Relaxed surfaces of Y4O (P-3m1)

Miller indices refer to the conventional cell with roughly a = 3.6 Å, c = 34.4 Å. A slab's termination, or an adsorbate's site, needn't be the most stable one. Unless it was free, the lattice is the bulk crystal's, which may come from another functional.

A (0001) slab with Y4 beyond the crystal's formula (5 O and 24 Y atoms, net moment 3.1 μB), relaxed in r2SCAN:
29
Lattice="3.6441 0 0 -1.8221 3.1559 0 0 0 82.8912" pbc="T T F"
O 1.822 1.052 6.959
Y 0 2.104 7.506
Y 1.822 1.052 10.66
Y 0 2.104 13.577
Y 1.822 1.052 16.535
Y 0 2.104 19.443
Y 1.822 1.052 22.356
Y 0 2.104 25.297
Y 1.822 1.052 28.214
Y 0 2.104 31.13
Y 1.822 1.052 34.061
Y 0 2.104 37.036
O 0 2.104 39.311
Y 1.822 1.052 40.005
O 0 0 41.446
Y 0 2.104 42.886
O 1.822 1.052 43.58
Y 1.822 1.052 45.856
Y 0 2.104 48.831
Y 1.822 1.052 51.762
Y 0 2.104 54.677
Y 1.822 1.052 57.594
Y 0 2.104 60.536
Y 1.822 1.052 63.449
Y 0 2.104 66.356
Y 1.822 1.052 69.314
Y 0 2.104 72.231
Y 1.822 1.052 75.386
O 0 2.104 75.932

A (0001) slab with Y16 beyond the crystal's formula (8 O and 48 Y atoms, net moment 5.6 μB), relaxed in r2SCAN:
56
Lattice="3.6441 0 0 0 6.3118 0 0 0 82.8912" pbc="T T F"
O 0 4.122 7.182
Y 1.822 5.181 7.613
Y 0 2.094 7.842
Y 1.822 1.034 10.621
Y 0 4.223 10.706
Y 0 2.105 13.591
Y 1.822 5.263 13.611
Y 1.822 1.054 16.521
Y 0 4.208 16.557
Y 0 2.099 19.449
Y 1.822 5.26 19.455
Y 1.822 1.05 22.369
Y 0 4.204 22.364
Y 0 2.101 25.307
Y 1.822 5.257 25.305
Y 1.822 1.049 28.219
Y 0 4.206 28.218
Y 0 2.103 31.132
Y 1.822 5.258 31.132
Y 1.822 1.05 34.063
Y 0 4.206 34.064
Y 0 2.103 37.038
Y 1.822 5.26 37.038
O 0 2.104 39.312
O 1.822 5.259 39.312
Y 1.822 1.052 40.005
Y 0 4.208 40.006
O 0 0 41.446
O 1.822 3.156 41.446
Y 0 2.104 42.885
Y 1.822 5.26 42.886
O 1.822 1.052 43.579
O 0 4.208 43.579
Y 1.822 1.052 45.854
Y 0 4.209 45.854
Y 0 2.106 48.827
Y 1.822 5.262 48.828
Y 1.822 1.054 51.759
Y 0 4.209 51.759
Y 0 2.106 54.673
Y 1.822 5.263 54.672
Y 1.822 1.055 57.587
Y 0 4.21 57.584
Y 0 2.108 60.527
Y 1.822 5.261 60.522
Y 1.822 1.052 63.436
Y 0 4.213 63.442
Y 0 2.104 66.334
Y 1.822 5.258 66.37
Y 1.822 1.049 69.28
Y 0 4.207 69.3
Y 0 2.088 72.185
Y 1.822 5.278 72.27
Y 0 4.218 75.05
Y 1.822 1.131 75.278
O 0 2.19 75.709

A (0001) slab (6 O and 24 Y atoms, net moment 3.6 μB), relaxed in r2SCAN:
30
Lattice="3.6441 0 0 0 6.3118 0 0 0 50.5356" pbc="T T F"
O 0 0.002 8.149
Y 1.822 5.355 8.914
Y 0 1.992 9.001
O 0 4.101 9.93
O 1.822 1.151 10.005
Y 0 4.198 12.061
Y 1.822 1.046 12.158
Y 0 2.105 15.026
Y 1.822 5.245 15.017
Y 1.822 1.045 17.974
Y 0 4.203 17.966
Y 0 2.101 20.88
Y 1.822 5.256 20.881
Y 1.822 1.051 23.797
Y 0 4.207 23.799
Y 0 2.105 26.738
Y 1.822 5.261 26.737
Y 1.822 1.055 29.655
Y 0 4.212 29.655
Y 0 2.111 32.562
Y 1.822 5.265 32.57
Y 1.822 1.051 35.509
Y 0 4.223 35.519
Y 0 2.109 38.378
Y 1.822 5.269 38.474
O 0 2.005 40.531
O 1.822 5.367 40.606
Y 1.822 1.164 41.535
Y 0 4.113 41.621
O 1.822 3.154 42.387
